Relaxed structures from a DFT study of tBuOH adsorbed on bare monoclinic HfO2(-111)

They can include metastable forms and reference structures, such as a clean host or a free molecule. Learned potentials proposed many of the starting structures, and made any amorphous part.

A slab (C4H10Hf36O73), relaxed in r2SCAN+rVV10 with the first 36 atoms held:
123
Lattice="11.8704 0 0 -4.9449 11.0328 0 0 0 30" pbc="T T F"
O 7.925 3.174 5
O 2.319 6.852 5
O -3.286 10.529 5
O 10.59 0.415 5.448
O 4.985 4.093 5.448
O -0.62 7.771 5.448
O 4.385 0.5 5.553
O -1.22 4.177 5.553
O 5.045 7.855 5.553
O 8.164 0.628 5.949
Hf 9.442 2.306 5.904
O 2.559 4.306 5.949
Hf 3.837 5.984 5.904
O -3.046 7.983 5.949
Hf -1.768 9.662 5.904
O 1.771 1.988 6.135
O 8.036 5.665 6.135
O 2.431 9.343 6.135
Hf 3.791 2.556 6.16
Hf -1.815 6.234 6.16
Hf 4.451 9.911 6.16
Hf 6.25 0.095 6.445
Hf 0.579 0.316 6.425
Hf 0.645 3.773 6.445
Hf 6.844 3.994 6.425
Hf 6.91 7.45 6.445
Hf 1.239 7.671 6.425
O 5.826 2.099 6.943
O 0.221 5.776 6.943
O 6.486 9.454 6.943
O -0.571 2.208 7.154
O 5.695 5.886 7.154
O 0.089 9.564 7.154
O 8.513 3.061 7.492
O 2.908 6.738 7.492
O -2.697 10.416 7.492
O 3.731 2.889 8.133
O -1.877 6.554 8.126
O 4.391 10.23 8.136
O 6.635 0.173 8.5
O 1.028 3.845 8.499
O 7.289 7.539 8.493
O 0.23 0.261 8.729
O 6.493 3.937 8.732
O 0.888 7.619 8.726
Hf 5.482 2.024 9.031
Hf -0.107 5.699 9.042
Hf 6.14 9.372 9.035
O 4.221 0.429 9.222
O 4.873 7.783 9.233
Hf -0.29 2.227 9.274
O -1.376 4.103 9.258
Hf 5.985 5.914 9.27
Hf 0.373 9.587 9.275
O 9.625 1.661 9.536
Hf 8.537 3.53 9.494
Hf 2.923 7.194 9.515
O -1.581 9.042 9.547
Hf -2.672 10.891 9.491
O 4.05 5.345 9.574
Hf 8.369 0.067 9.748
Hf -2.841 7.439 9.731
Hf 2.762 3.771 9.754
O 8.039 5.509 10.038
O 1.765 1.84 10.061
O 2.421 9.177 10.06
O 7.219 1.911 10.282
O 1.629 5.595 10.271
O -3.992 9.277 10.282
O 4.52 2.893 10.639
O -1.081 6.651 10.593
O 5.194 10.265 10.651
O -0.319 2.522 11.308
O 6.036 6.396 11.273
O 0.377 10 11.303
O 8.822 3.553 11.616
O -2.408 10.932 11.619
O 3.171 7.224 11.664
O 2.414 3.659 11.841
O -3.169 7.348 11.831
O 3.078 11.011 11.837
Hf 1.428 1.747 12.323
Hf 7.603 1.98 12.334
Hf -3.601 9.358 12.339
O -0.027 5.078 12.442
Hf 7.672 5.455 12.356
Hf 1.995 5.642 12.442
Hf 2.061 9.098 12.364
Hf 4.474 3.21 12.605
Hf -1.146 6.861 12.571
Hf 5.127 10.568 12.624
O 6.503 3.77 12.657
O 0.238 0.111 12.768
O 5.694 1.447 12.82
Hf -1.229 3.463 12.811
Hf 5.08 7.135 12.842
O 0.861 7.412 12.763
O 6.353 8.823 12.797
Hf -0.533 10.797 12.884
O 4.01 5.245 13.104
O 9.463 1.584 13.242
O -1.751 8.969 13.233
O 3.262 1.666 13.337
O 3.932 9.031 13.329
O -2.336 5.346 13.351
O 0.385 2.741 13.791
O 6.604 6.29 13.776
O 0.989 9.944 13.791
H 1.102 3.949 14.308
O 1.608 4.852 14.457
H 3.443 6.608 15.329
H 4.112 4.273 15.43
H 1.785 7.124 15.713
H 2.927 2.981 15.777
C 2.11 4.983 15.815
C 3.247 3.993 16.036
C 2.578 6.419 15.971
H 0.574 3.666 16.569
H 0.119 5.381 16.553
C 0.937 4.682 16.739
H 2.89 6.607 17
H 3.557 4.001 17.083
H 1.24 4.771 17.783

A slab (C4H10Hf36O73), relaxed in r2SCAN+rVV10 with the first 36 atoms held:
123
Lattice="11.8704 0 0 -4.9449 11.0328 0 0 0 30" pbc="T T F"
O 7.925 3.174 5
O 2.319 6.852 5
O -3.286 10.529 5
O 10.59 0.415 5.448
O 4.985 4.093 5.448
O -0.62 7.771 5.448
O 4.385 0.5 5.553
O -1.22 4.177 5.553
O 5.045 7.855 5.553
O 8.164 0.628 5.949
Hf 9.442 2.306 5.904
O 2.559 4.306 5.949
Hf 3.837 5.984 5.904
O -3.046 7.983 5.949
Hf -1.768 9.662 5.904
O 1.771 1.988 6.135
O 8.036 5.665 6.135
O 2.431 9.343 6.135
Hf 3.791 2.556 6.16
Hf -1.815 6.234 6.16
Hf 4.451 9.911 6.16
Hf 6.25 0.095 6.445
Hf 0.579 0.316 6.425
Hf 0.645 3.773 6.445
Hf 6.844 3.994 6.425
Hf 6.91 7.45 6.445
Hf 1.239 7.671 6.425
O 5.826 2.099 6.943
O 0.221 5.776 6.943
O 6.486 9.454 6.943
O -0.571 2.208 7.154
O 5.695 5.886 7.154
O 0.089 9.564 7.154
O 8.513 3.061 7.492
O 2.908 6.738 7.492
O -2.697 10.416 7.492
O 3.731 2.889 8.133
O -1.877 6.554 8.126
O 4.391 10.23 8.136
O 6.635 0.172 8.5
O 1.028 3.845 8.498
O 7.289 7.539 8.492
O 0.23 0.261 8.729
O 6.493 3.936 8.732
O 0.888 7.619 8.726
Hf 5.482 2.024 9.031
Hf -0.107 5.699 9.041
Hf 6.14 9.372 9.035
O 4.221 0.429 9.222
O 4.873 7.783 9.233
Hf -0.29 2.227 9.274
O -1.376 4.103 9.258
Hf 5.985 5.914 9.27
Hf 0.373 9.587 9.275
O 9.625 1.661 9.536
Hf 8.537 3.529 9.494
Hf 2.923 7.193 9.515
O -1.581 9.042 9.547
Hf -2.672 10.891 9.491
O 4.051 5.345 9.574
Hf 8.369 0.067 9.748
Hf -2.842 7.439 9.731
Hf 2.762 3.771 9.754
O 8.039 5.509 10.038
O 1.766 1.84 10.061
O 2.421 9.176 10.06
O 7.218 1.911 10.282
O 1.629 5.594 10.27
O -3.992 9.276 10.282
O 4.52 2.892 10.639
O -1.081 6.652 10.593
O 5.194 10.265 10.651
O -0.319 2.522 11.308
O 6.036 6.396 11.273
O 0.377 9.999 11.303
O 8.822 3.553 11.616
O -2.408 10.931 11.619
O 3.17 7.223 11.665
O 2.414 3.659 11.842
O -3.169 7.348 11.831
O 3.078 11.01 11.837
Hf 1.428 1.747 12.323
Hf 7.603 1.98 12.334
Hf -3.601 9.357 12.339
O -0.027 5.078 12.44
Hf 7.672 5.455 12.357
Hf 1.994 5.642 12.442
Hf 2.061 9.098 12.364
Hf 4.475 3.209 12.605
Hf -1.146 6.861 12.571
Hf 5.126 10.568 12.624
O 6.503 3.769 12.656
O 0.238 0.111 12.768
O 5.694 1.446 12.821
Hf -1.229 3.463 12.81
Hf 5.08 7.135 12.843
O 0.861 7.411 12.764
O 6.353 8.822 12.797
Hf -0.534 10.796 12.884
O 4.009 5.245 13.107
O 9.462 1.583 13.242
O -1.751 8.969 13.233
O 3.262 1.666 13.337
O 3.932 9.03 13.329
O -2.336 5.346 13.351
O 0.384 2.739 13.791
O 6.604 6.29 13.776
O 0.988 9.944 13.792
H 1.1 3.948 14.309
O 1.604 4.851 14.458
H 3.449 6.593 15.342
H 4.092 4.253 15.445
H 1.79 7.125 15.706
H 2.895 2.974 15.79
C 2.096 4.983 15.82
C 3.223 3.983 16.05
C 2.575 6.415 15.975
H 0.102 5.399 16.54
H 0.545 3.681 16.572
C 0.914 4.695 16.736
H 2.877 6.604 17.006
H 3.528 3.99 17.098
H 1.209 4.79 17.782

A slab (C4H10Hf36O73), relaxed in r2SCAN+rVV10 with the first 36 atoms held:
123
Lattice="11.8704 0 0 -4.9449 11.0328 0 0 0 30" pbc="T T F"
O 7.925 3.174 5
O 2.319 6.852 5
O -3.286 10.529 5
O 10.59 0.415 5.448
O 4.985 4.093 5.448
O -0.62 7.771 5.448
O 4.385 0.5 5.553
O -1.22 4.177 5.553
O 5.045 7.855 5.553
O 8.164 0.628 5.949
Hf 9.442 2.306 5.904
O 2.559 4.306 5.949
Hf 3.837 5.984 5.904
O -3.046 7.983 5.949
Hf -1.768 9.662 5.904
O 1.771 1.988 6.135
O 8.036 5.665 6.135
O 2.431 9.343 6.135
Hf 3.791 2.556 6.16
Hf -1.815 6.234 6.16
Hf 4.451 9.911 6.16
Hf 6.25 0.095 6.445
Hf 0.579 0.316 6.425
Hf 0.645 3.773 6.445
Hf 6.844 3.994 6.425
Hf 6.91 7.45 6.445
Hf 1.239 7.671 6.425
O 5.826 2.099 6.943
O 0.221 5.776 6.943
O 6.486 9.454 6.943
O -0.571 2.208 7.154
O 5.695 5.886 7.154
O 0.089 9.564 7.154
O 8.513 3.061 7.492
O 2.908 6.738 7.492
O -2.697 10.416 7.492
O 3.731 2.889 8.133
O -1.877 6.555 8.126
O 4.392 10.231 8.135
O 6.635 0.172 8.5
O 1.029 3.844 8.498
O 7.289 7.54 8.493
O 0.23 0.261 8.73
O 6.492 3.937 8.732
O 0.888 7.619 8.726
Hf 5.482 2.024 9.031
Hf -0.108 5.7 9.041
Hf 6.141 9.372 9.035
O 4.221 0.43 9.221
O 4.873 7.783 9.229
Hf -0.289 2.227 9.274
O -1.376 4.103 9.257
Hf 5.985 5.915 9.271
Hf 0.372 9.588 9.274
O 9.626 1.661 9.537
Hf 8.537 3.53 9.493
Hf 2.924 7.194 9.513
O -1.581 9.043 9.548
Hf -2.672 10.892 9.493
O 4.05 5.345 9.575
Hf 8.37 0.067 9.746
Hf -2.841 7.44 9.732
Hf 2.762 3.769 9.753
O 8.039 5.51 10.037
O 1.767 1.84 10.062
O 2.42 9.177 10.059
O 7.218 1.91 10.281
O 1.628 5.593 10.269
O -3.992 9.277 10.284
O 4.518 2.892 10.639
O -1.081 6.651 10.595
O 5.194 10.264 10.651
O -0.315 2.528 11.307
O 6.037 6.401 11.273
O 0.377 10.003 11.303
O 8.821 3.552 11.613
O -2.407 10.932 11.623
O 3.173 7.225 11.661
O 2.412 3.66 11.844
O -3.168 7.349 11.831
O 3.079 11.01 11.836
Hf 1.427 1.751 12.333
Hf 7.603 1.98 12.332
Hf -3.601 9.358 12.341
Hf 7.672 5.454 12.354
Hf 1.998 5.643 12.431
Hf 2.063 9.1 12.357
O -0.029 5.085 12.452
Hf 4.475 3.213 12.606
Hf -1.148 6.861 12.575
Hf 5.127 10.566 12.624
O 6.504 3.769 12.653
O 0.237 0.113 12.767
O 5.696 1.446 12.823
Hf -1.23 3.464 12.807
Hf 5.081 7.13 12.849
O 0.867 7.411 12.758
O 6.354 8.824 12.802
Hf -0.532 10.799 12.885
O 4.02 5.244 13.098
O 9.462 1.584 13.24
O -1.75 8.968 13.237
O 3.265 1.67 13.341
O -2.341 5.344 13.349
O 3.931 9.029 13.33
O 0.374 2.742 13.794
O 6.609 6.29 13.776
O 0.989 9.939 13.79
H 1.119 3.96 14.33
O 1.694 4.813 14.457
H 0.142 6.909 15.238
H 2.566 7.218 15.209
H -0.599 5.346 15.694
C 1.571 5.382 15.787
H 3.66 5.928 15.78
C 0.206 6.051 15.915
C 2.689 6.402 15.93
H 0.952 3.486 16.614
H 2.699 3.762 16.651
C 1.726 4.238 16.777
H 0.057 6.427 16.929
H 2.663 6.85 16.924
H 1.645 4.606 17.8

A slab (C4H10Hf36O73), relaxed in r2SCAN+rVV10 with the first 36 atoms held:
123
Lattice="11.8704 0 0 -4.9449 11.0328 0 0 0 30" pbc="T T F"
O 7.925 3.174 5
O 2.319 6.852 5
O -3.286 10.529 5
O 10.59 0.415 5.448
O 4.985 4.093 5.448
O -0.62 7.771 5.448
O 4.385 0.5 5.553
O -1.22 4.177 5.553
O 5.045 7.855 5.553
O 8.164 0.628 5.949
Hf 9.442 2.306 5.904
O 2.559 4.306 5.949
Hf 3.837 5.984 5.904
O -3.046 7.983 5.949
Hf -1.768 9.662 5.904
O 1.771 1.988 6.135
O 8.036 5.665 6.135
O 2.431 9.343 6.135
Hf 3.791 2.556 6.16
Hf -1.815 6.234 6.16
Hf 4.451 9.911 6.16
Hf 6.25 0.095 6.445
Hf 0.579 0.316 6.425
Hf 0.645 3.773 6.445
Hf 6.844 3.994 6.425
Hf 6.91 7.45 6.445
Hf 1.239 7.671 6.425
O 5.826 2.099 6.943
O 0.221 5.776 6.943
O 6.486 9.454 6.943
O -0.571 2.208 7.154
O 5.695 5.886 7.154
O 0.089 9.564 7.154
O 8.513 3.061 7.492
O 2.908 6.738 7.492
O -2.697 10.416 7.492
O 3.725 2.913 8.14
O -1.869 6.565 8.13
O 4.41 10.271 8.123
O 6.636 0.18 8.493
O 1.05 3.857 8.508
O 7.295 7.532 8.492
O 0.247 0.286 8.745
O 6.49 3.949 8.73
O 0.882 7.607 8.746
Hf 5.47 2.034 9.042
Hf -0.108 5.689 9.036
Hf 6.147 9.382 9.026
O 4.21 0.42 9.167
O -1.395 4.11 9.168
O 4.868 7.798 9.175
Hf -0.272 2.262 9.28
Hf 5.972 5.923 9.275
Hf 0.372 9.594 9.262
Hf 8.539 3.548 9.493
Hf 2.931 7.214 9.496
Hf -2.664 10.901 9.501
O 9.665 1.679 9.6
O 4.039 5.359 9.583
O -1.57 9.015 9.57
Hf 8.373 0.089 9.716
Hf -2.843 7.428 9.727
Hf 2.817 3.75 9.818
O 2.431 9.204 10.017
O 1.774 1.863 10.124
O 8 5.52 10.06
O 7.236 1.925 10.256
O 1.609 5.576 10.314
O -4.005 9.263 10.267
O 4.504 2.83 10.644
O -1.129 6.522 10.645
O 5.178 10.235 10.64
O -0.218 2.828 11.283
O 5.966 6.445 11.285
O 0.412 10.086 11.264
O 8.858 3.571 11.602
O 3.224 7.273 11.603
O -2.367 10.853 11.572
O 8.04 0.023 11.805
O -3.207 7.37 11.83
O 2.6 3.794 12.029
Hf 7.635 2.012 12.298
Hf 7.607 5.47 12.335
Hf 2.081 9.161 12.311
Hf -3.606 9.373 12.306
Hf 1.414 1.813 12.369
Hf 1.916 5.775 12.376
O 6.491 3.757 12.523
O 0.804 7.522 12.502
O 0.231 0.164 12.566
Hf -1.204 6.91 12.605
Hf 5.127 10.646 12.594
Hf 4.537 2.997 12.781
O 5.747 1.372 12.856
Hf -1.204 3.507 12.867
O 0.052 5.207 12.915
Hf 5.06 7.302 12.87
O 6.369 8.909 12.91
Hf -0.554 10.723 12.873
O 9.491 1.623 13.212
O -1.76 8.938 13.244
O 3.245 1.47 13.318
O -2.398 5.368 13.321
O 3.932 9.13 13.303
O 3.513 6.012 13.73
O 0.319 2.625 13.777
O 6.494 6.27 13.761
O 0.992 9.888 13.771
H 3.848 5.243 14.283
O 4.471 3.812 14.593
H 6.654 2.432 15.336
H 6.968 4.195 15.384
C 6.459 3.365 15.877
C 4.958 3.636 15.931
H 4.434 1.541 15.997
H 5.219 5.754 16.234
C 4.214 2.458 16.548
H 3.137 2.63 16.509
C 4.686 4.923 16.701
H 3.616 5.142 16.708
H 6.865 3.25 16.884
H 4.513 2.314 17.588
H 5.023 4.832 17.734

A slab (C4H10Hf36O73), relaxed in r2SCAN+rVV10 with the first 36 atoms held:
123
Lattice="11.8704 0 0 -4.9449 11.0328 0 0 0 30" pbc="T T F"
O 7.925 3.174 5
O 2.319 6.852 5
O -3.286 10.529 5
O 10.59 0.415 5.448
O 4.985 4.093 5.448
O -0.62 7.771 5.448
O 4.385 0.5 5.553
O -1.22 4.177 5.553
O 5.045 7.855 5.553
O 8.164 0.628 5.949
Hf 9.442 2.306 5.904
O 2.559 4.306 5.949
Hf 3.837 5.984 5.904
O -3.046 7.983 5.949
Hf -1.768 9.662 5.904
O 1.771 1.988 6.135
O 8.036 5.665 6.135
O 2.431 9.343 6.135
Hf 3.791 2.556 6.16
Hf -1.815 6.234 6.16
Hf 4.451 9.911 6.16
Hf 6.25 0.095 6.445
Hf 0.579 0.316 6.425
Hf 0.645 3.773 6.445
Hf 6.844 3.994 6.425
Hf 6.91 7.45 6.445
Hf 1.239 7.671 6.425
O 5.826 2.099 6.943
O 0.221 5.776 6.943
O 6.486 9.454 6.943
O -0.571 2.208 7.154
O 5.695 5.886 7.154
O 0.089 9.564 7.154
O 8.513 3.061 7.492
O 2.908 6.738 7.492
O -2.697 10.416 7.492
O 3.732 2.913 8.135
O -1.872 6.575 8.121
O 4.401 10.248 8.133
O 6.642 0.18 8.498
O 1.032 3.834 8.499
O 7.295 7.543 8.492
O 0.239 0.271 8.731
O 6.491 3.942 8.73
O 0.885 7.626 8.734
Hf 5.475 2.033 9.028
Hf -0.097 5.699 9.044
Hf 6.141 9.371 9.034
O 4.212 0.433 9.166
O -1.379 4.098 9.223
O 4.867 7.789 9.204
Hf -0.292 2.239 9.274
Hf 5.985 5.929 9.273
Hf 0.382 9.598 9.275
Hf 8.534 3.539 9.482
Hf 2.916 7.187 9.527
Hf -2.661 10.885 9.472
O 9.636 1.669 9.552
O 4.062 5.351 9.592
O -1.56 9.037 9.592
Hf 8.374 0.079 9.739
Hf -2.836 7.431 9.73
Hf 2.759 3.802 9.772
O 8.03 5.514 10.035
O 1.779 1.84 10.065
O 2.433 9.185 10.053
O 1.627 5.593 10.247
O 7.22 1.921 10.281
O -3.983 9.286 10.278
O 4.503 2.873 10.644
O -1.135 6.548 10.603
O 5.201 10.259 10.649
O -0.269 2.6 11.323
O 6.059 6.482 11.262
O 0.439 10.164 11.266
O 8.87 3.553 11.588
O -2.377 10.958 11.601
O 3.222 7.242 11.671
O 8.058 0.006 11.834
O -3.154 7.374 11.837
O 2.405 3.683 11.881
Hf 1.519 1.723 12.225
Hf 7.619 1.992 12.329
Hf 7.67 5.488 12.339
Hf 2.094 9.118 12.304
Hf -3.59 9.374 12.328
O 0.806 7.509 12.38
Hf 2.016 5.705 12.541
Hf 4.504 3.236 12.603
O 6.531 3.788 12.559
O 0.009 5.098 12.641
Hf -1.134 6.896 12.576
Hf 5.151 10.586 12.618
O 0.258 0.16 12.704
Hf -1.274 3.511 12.78
O 6.383 8.86 12.846
O 5.743 1.478 12.923
Hf 5.085 7.149 12.86
Hf -0.49 10.821 12.88
O 4.11 5.213 13.046
O 9.495 1.631 13.244
O -1.731 9.004 13.209
O 3.274 1.674 13.329
O -2.358 5.328 13.319
O 3.953 9.059 13.312
O 6.629 6.301 13.771
O 0.998 9.894 13.768
O 0.384 2.652 13.868
H 0.9 3.25 14.421
O 1.941 5.961 14.476
H 0.084 7.912 14.794
H -0.696 6.272 15.01
C -0.016 7.027 15.431
H 2.387 8.295 15.641
C 1.359 6.397 15.685
H 0.498 4.471 16.179
C 2.292 7.434 16.306
H -0.479 7.357 16.363
H 3.279 6.993 16.461
C 1.213 5.183 16.601
H 2.178 4.685 16.718
H 1.911 7.782 17.268
H 0.847 5.473 17.588

A slab (C4H10Hf36O73), relaxed in r2SCAN+rVV10 with the first 36 atoms held:
123
Lattice="11.8704 0 0 -4.9449 11.0328 0 0 0 30" pbc="T T F"
O 7.925 3.174 5
O 2.319 6.852 5
O -3.286 10.529 5
O 10.59 0.415 5.448
O 4.985 4.093 5.448
O -0.62 7.771 5.448
O 4.385 0.5 5.553
O -1.22 4.177 5.553
O 5.045 7.855 5.553
O 8.164 0.628 5.949
Hf 9.442 2.306 5.904
O 2.559 4.306 5.949
Hf 3.837 5.984 5.904
O -3.046 7.983 5.949
Hf -1.768 9.662 5.904
O 1.771 1.988 6.135
O 8.036 5.665 6.135
O 2.431 9.343 6.135
Hf 3.791 2.556 6.16
Hf -1.815 6.234 6.16
Hf 4.451 9.911 6.16
Hf 6.25 0.095 6.445
Hf 0.579 0.316 6.425
Hf 0.645 3.773 6.445
Hf 6.844 3.994 6.425
Hf 6.91 7.45 6.445
Hf 1.239 7.671 6.425
O 5.826 2.099 6.943
O 0.221 5.776 6.943
O 6.486 9.454 6.943
O -0.571 2.208 7.154
O 5.695 5.886 7.154
O 0.089 9.564 7.154
O 8.513 3.061 7.492
O 2.908 6.738 7.492
O -2.697 10.416 7.492
O 3.737 2.886 8.133
O -1.86 6.582 8.128
O 4.389 10.265 8.136
O 6.647 0.181 8.505
O 1.034 3.853 8.497
O 7.294 7.538 8.497
O 0.233 0.275 8.731
O 6.485 3.934 8.736
O 0.893 7.624 8.739
Hf 5.499 2.01 9.035
Hf -0.117 5.702 9.03
Hf 6.116 9.402 9.07
O 4.214 0.431 9.185
O -1.396 4.116 9.181
O 4.867 7.779 9.184
Hf -0.3 2.244 9.273
Hf 5.982 5.926 9.262
Hf 0.392 9.608 9.276
Hf 8.527 3.545 9.481
Hf 2.934 7.218 9.502
Hf -2.663 10.873 9.475
O 9.645 1.694 9.596
O 4.035 5.344 9.568
O -1.552 9.026 9.582
Hf 2.778 3.767 9.729
Hf -2.843 7.437 9.73
Hf 8.422 0.058 9.813
O 8.021 5.529 10.015
O 1.764 1.828 10.052
O 2.425 9.197 10.076
O 7.225 1.914 10.299
O 1.608 5.585 10.278
O -3.969 9.279 10.262
O 4.506 2.869 10.653
O -1.093 6.544 10.651
O 5.16 10.225 10.659
O -0.232 2.777 11.289
O 5.994 6.395 11.268
O 0.419 10.12 11.281
O 8.814 3.627 11.584
O 3.212 7.216 11.602
O -2.359 10.947 11.607
O 2.412 3.669 11.831
O -3.186 7.368 11.819
O 8.061 0.024 11.941
Hf 1.478 1.721 12.202
Hf 7.586 2.035 12.343
Hf 7.645 5.498 12.33
Hf 1.99 5.671 12.33
Hf -3.619 9.37 12.313
Hf 2.091 9.136 12.35
O 0.232 0.146 12.462
Hf 4.452 3.232 12.62
O 6.463 3.816 12.604
Hf -1.138 6.92 12.609
O 0.871 7.462 12.605
Hf -1.306 3.531 12.786
O 6.354 8.812 12.767
O 5.683 1.498 12.903
O 0.103 5.12 12.912
Hf 5.051 7.163 12.855
Hf 5.142 10.581 12.884
Hf -0.508 10.822 12.878
O 3.853 5.265 13.224
O -1.719 8.952 13.184
O 3.23 1.684 13.321
O 9.424 1.818 13.256
O -2.349 5.379 13.302
O 3.899 8.938 13.334
O 6.582 6.298 13.77
O 0.985 9.934 13.78
O 0.237 2.479 13.851
H -0.14 1.714 14.322
O 5.658 10.818 14.76
H 7.757 9.058 14.898
H -3.606 10.779 15.108
C -4.125 9.929 15.566
H 5.632 8.257 15.653
C 6.298 10.301 15.907
C 5.545 9.062 16.387
H 4.49 9.3 16.526
H -3.563 9.639 16.456
H -0.098 1.237 16.639
C 11.223 0.356 16.979
H 10.192 0.652 17.18
H 5.957 8.695 17.33
H 11.677 0.006 17.908
